Relaxed surfaces of Ba2ZnGa (P21/m)

Miller indices refer to the conventional cell with roughly a = 6.2 Å, b = 4.7 Å, c = 9.8 Å, beta = 99.4°. A slab's termination, or an adsorbate's site, needn't be the most stable one. Unless it was free, the lattice is the bulk crystal's, which may come from another functional.

A (10-1) slab (8 Ba, 4 Ga and 4 Zn atoms), relaxed in RPBE:
16
Lattice="4.7592 0 0 0 10.8412 0 0 0 24.9541" pbc="T T F"
Ba 3.569 3.978 7.895
Ba 3.569 9.559 7.911
Zn 1.19 6.78 9.013
Ga 1.19 1.346 9.051
Zn 3.569 1.368 10.133
Ga 3.569 6.761 10.061
Ba 1.19 4.107 11.273
Ba 1.19 9.449 11.29
Ba 3.569 1.319 13.681
Ba 3.569 6.819 13.665
Zn 1.19 4.058 14.821
Ga 1.19 9.507 14.893
Ga 3.569 4.08 15.903
Zn 3.569 9.487 15.941
Ba 1.19 6.708 17.043
Ba 1.19 1.448 17.059

A (10-1) slab with N added as an adsorbate (16 Ba, 8 Ga, 1 N and 8 Zn atoms), relaxed in RPBE with the first 16 atoms held:
33
Lattice="9.5184 0 0 0 10.8412 0 0 0 24.9541" pbc="T T F"
Ba 3.569 3.978 6.645
Ba 8.329 3.978 6.645
Ba 3.569 9.559 6.661
Ba 8.329 9.559 6.661
Ga 1.19 1.346 7.801
Ga 5.949 1.346 7.801
Zn 1.19 6.78 7.763
Zn 5.949 6.78 7.763
Ga 3.569 6.761 8.811
Ga 8.329 6.761 8.811
Zn 3.569 1.368 8.883
Zn 8.329 1.368 8.883
Ba 1.19 4.107 10.023
Ba 5.949 4.107 10.023
Ba 1.19 9.449 10.04
Ba 5.949 9.449 10.04
Ba 8.329 6.882 12.393
Ba 8.329 1.271 12.517
Ba 3.569 6.654 12.46
Ba 3.569 1.413 12.676
Zn 1.094 4.189 13.54
Zn 6.045 4.189 13.54
Ga 1.171 9.492 13.65
Ga 5.967 9.492 13.65
Zn 3.569 9.295 14.612
Zn 8.329 9.391 14.747
Ga 8.329 4.074 14.762
Ga 3.569 4.133 14.858
N 3.569 2.226 15.206
Ba 1.158 6.781 15.846
Ba 5.981 6.781 15.846
Ba 1.354 1.472 15.99
Ba 5.785 1.472 15.99

A (10-1) slab with N added as an adsorbate (16 Ba, 8 Ga, 1 N and 8 Zn atoms), relaxed in RPBE with the first 16 atoms held:
33
Lattice="9.5184 0 0 0 10.8412 0 0 0 24.9541" pbc="T T F"
Ba 3.569 3.978 6.645
Ba 8.329 3.978 6.645
Ba 3.569 9.559 6.661
Ba 8.329 9.559 6.661
Ga 1.19 1.346 7.801
Ga 5.949 1.346 7.801
Zn 1.19 6.78 7.763
Zn 5.949 6.78 7.763
Ga 3.569 6.761 8.811
Ga 8.329 6.761 8.811
Zn 3.569 1.368 8.883
Zn 8.329 1.368 8.883
Ba 1.19 4.107 10.023
Ba 5.949 4.107 10.023
Ba 1.19 9.449 10.04
Ba 5.949 9.449 10.04
Ba 3.569 6.711 12.364
Ba 3.569 1.316 12.52
Ba 8.329 7.015 12.461
Ba 8.329 1.254 12.788
Zn 1.207 4.026 13.617
Zn 5.931 4.026 13.617
Ga 1.272 9.339 13.595
Ga 5.867 9.339 13.595
Ga 8.329 4.343 14.518
Ga 3.569 4.072 14.673
Zn 3.569 9.429 14.756
Zn 8.329 9.518 14.957
N 8.329 0.598 15.369
Ba 1.175 6.678 15.804
Ba 5.963 6.678 15.804
Ba 1.018 1.264 16.046
Ba 6.121 1.264 16.046
